Relaxed surfaces of FeCo3Ga4 (Im-3m)

Miller indices refer to the conventional cell with roughly a = 5.7 Å. A slab's termination, or an adsorbate's site, needn't be the most stable one. Unless it was free, the lattice is the bulk crystal's, which may come from another functional.

A (110) slab (9 Co, 3 Fe and 12 Ga atoms, net moment 3.9 μB), relaxed in r2SCAN with the first 8 atoms held:
24
Lattice="4.987 0 0 -1.6623 4.7018 0 0 0 24.3197" pbc="T T F"
Co 0 0 11.142
Ga 2.494 0 11.142
Ga -0.831 2.351 11.142
Fe 1.662 2.351 11.142
Ga 0.831 1.175 13.178
Co 3.325 1.175 13.178
Co 0 3.526 13.178
Ga 2.494 3.526 13.178
Ga 2.494 0 6.884
Ga -0.831 2.351 6.884
Fe 0 0 7.11
Co 1.662 2.351 7.076
Ga 0.832 1.176 9.124
Co 3.317 1.181 9.085
Co 0.008 3.521 9.085
Ga 2.493 3.526 9.124
Ga 2.494 0 15.187
Ga -0.831 2.351 15.187
Co 1.662 2.351 15.214
Fe 0 0 15.258
Co 3.361 1.15 17.204
Co -0.036 3.552 17.204
Ga 0.867 1.226 17.366
Ga 2.458 3.476 17.366

A (211) slab (15 Co, 5 Fe and 20 Ga atoms, net moment 5.6 μB), relaxed in r2SCAN with the first 12 atoms held:
40
Lattice="4.987 0 0 0 8.1437 0 0 0 25.8945" pbc="T T F"
Ga 0.831 0 11.772
Fe 3.325 0 11.772
Ga 0.831 4.072 11.772
Co 3.325 4.072 11.772
Co 1.662 2.036 12.947
Ga 4.156 2.036 12.947
Co 1.662 6.108 12.947
Ga 4.156 6.108 12.947
Co 0 0 14.123
Ga 2.494 0 14.123
Fe 0 4.072 14.123
Ga 2.494 4.072 14.123
Ga 2.507 0 7.018
Fe 0.002 0 7.192
Ga 0.833 2.115 8.115
Ga 0.833 6.029 8.115
Co 3.309 2.005 8.244
Co 3.309 6.139 8.244
Fe 1.751 4.072 9.307
Ga 4.211 4.072 9.273
Co 1.702 0 9.455
Ga 4.194 0 9.491
Ga 2.495 2.048 10.608
Co 0.017 2.076 10.565
Co 0.017 6.068 10.565
Ga 2.495 6.096 10.608
Ga 0.849 2.059 15.274
Co 3.328 2.07 15.325
Ga 0.849 6.084 15.274
Co 3.328 6.074 15.325
Ga 4.147 0 16.39
Fe 1.653 0 16.463
Co 1.618 4.072 16.494
Ga 4.153 4.072 16.577
Co 0.057 2.033 17.609
Co 0.057 6.11 17.609
Ga 2.523 2.226 17.759
Ga 2.523 5.918 17.759
Co 3.051 0 18.573
Ga 0.533 0 18.823

A (321) slab (21 Co, 7 Fe and 28 Ga atoms, net moment 9 μB), relaxed in r2SCAN with the first 24 atoms held:
56
Lattice="4.987 0 0 -1.6623 12.4398 0 0 0 25.6827" pbc="T T F"
Co 0 1.333 10.918
Ga 2.494 1.333 10.918
Ga -0.831 7.553 10.918
Co 1.662 7.553 10.918
Co 0 5.331 11.687
Ga 2.494 5.331 11.687
Ga -0.831 11.551 11.687
Fe 1.662 11.551 11.687
Ga 0.831 3.11 12.457
Co 3.325 3.11 12.457
Co 0 9.33 12.457
Ga 2.494 9.33 12.457
Co 1.662 0.889 13.226
Ga 4.156 0.889 13.226
Ga 0.831 7.108 13.226
Fe 3.325 7.108 13.226
Co 1.662 4.887 13.996
Ga 4.156 4.887 13.996
Ga 0.831 11.107 13.996
Co 3.325 11.107 13.996
Fe 0 2.666 14.765
Ga 2.494 2.666 14.765
Ga -0.831 8.886 14.765
Co 1.662 8.886 14.765
Ga 1.009 12.214 7.004
Fe -1.519 12.397 7.188
Ga -0.601 10.137 7.669
Co 1.917 10.063 7.901
Ga 2.527 7.789 8.447
Ga 0.739 1.92 8.518
Co 3.204 1.671 8.555
Fe 0.025 7.979 8.631
Ga 0.841 5.731 9.23
Co 3.346 5.746 9.425
Co 0.056 12.029 9.366
Ga 2.545 11.972 9.429
Ga 4.193 3.546 10.017
Fe 1.733 3.567 10.047
Co 3.33 9.769 10.092
Ga 0.844 9.771 10.153
Ga 0.821 0.473 15.52
Co 3.312 0.453 15.547
Co -0.052 6.655 15.548
Ga 2.481 6.633 15.639
Ga 2.484 10.681 16.234
Co 3.395 4.422 16.291
Fe -0.014 10.684 16.298
Ga 0.879 4.562 16.398
Co 1.569 2.301 17.028
Co 3.371 8.454 17.049
Ga 0.854 8.242 17.136
Ga 4.08 2.26 17.176
Co 4.96 0.047 17.816
Ga 2.453 0.175 17.946
Co 1.374 10.273 18.362
Ga -1.147 10.253 18.611

A (111) slab (21 Co, 7 Fe and 28 Ga atoms, net moment 5.6 μB), relaxed in r2SCAN with the first 24 atoms held:
56
Lattice="8.1437 0 0 4.0719 7.0527 0 0 0 26.6075" pbc="T T F"
Ga 0 0 11.226
Ga 4.072 0 11.226
Ga 2.036 3.526 11.226
Ga 6.108 3.526 11.226
Co 2.036 1.175 12.057
Co 6.108 1.175 12.057
Co 4.072 4.702 12.057
Fe 8.144 4.702 12.057
Ga 4.072 2.351 12.888
Ga 8.144 2.351 12.888
Ga 6.108 5.877 12.888
Ga 10.18 5.877 12.888
Fe 0 0 13.719
Co 4.072 0 13.719
Co 2.036 3.526 13.719
Co 6.108 3.526 13.719
Ga 2.036 1.175 14.551
Ga 6.108 1.175 14.551
Ga 4.072 4.702 14.551
Ga 8.144 4.702 14.551
Fe 4.072 2.351 15.382
Co 8.144 2.351 15.382
Co 6.108 5.877 15.382
Co 10.18 5.877 15.382
Co 4.072 4.644 7.355
Ga 4.072 2.232 7.77
Ga 6.263 5.849 7.822
Ga 10.025 5.849 7.822
Co 4.072 0.029 8.745
Co 2.095 3.524 8.746
Co 6.049 3.524 8.746
Fe 4.072 6.953 8.716
Ga 2.014 1.155 9.44
Ga 6.13 1.155 9.44
Ga 8.144 4.722 9.441
Ga 4.072 4.681 9.725
Co 8.144 2.397 10.156
Fe 4.072 2.309 10.408
Co 6.132 5.88 10.407
Co 10.155 5.88 10.407
Ga 2.041 3.52 16.123
Ga 6.102 3.52 16.123
Ga 8.144 0.068 16.15
Ga 4.072 0.013 16.27
Co 4.072 4.831 17.043
Co 2.015 1.229 17.128
Co 6.128 1.229 17.128
Fe 8.144 4.615 17.129
Ga 4.072 2.211 17.964
Ga 6.314 5.995 17.975
Ga 9.973 5.995 17.975
Ga 8.144 2.252 18.117
Co 6.119 3.552 18.487
Co 10.169 3.552 18.487
Fe 4.072 6.794 18.586
Ga 4.072 4.409 19.488
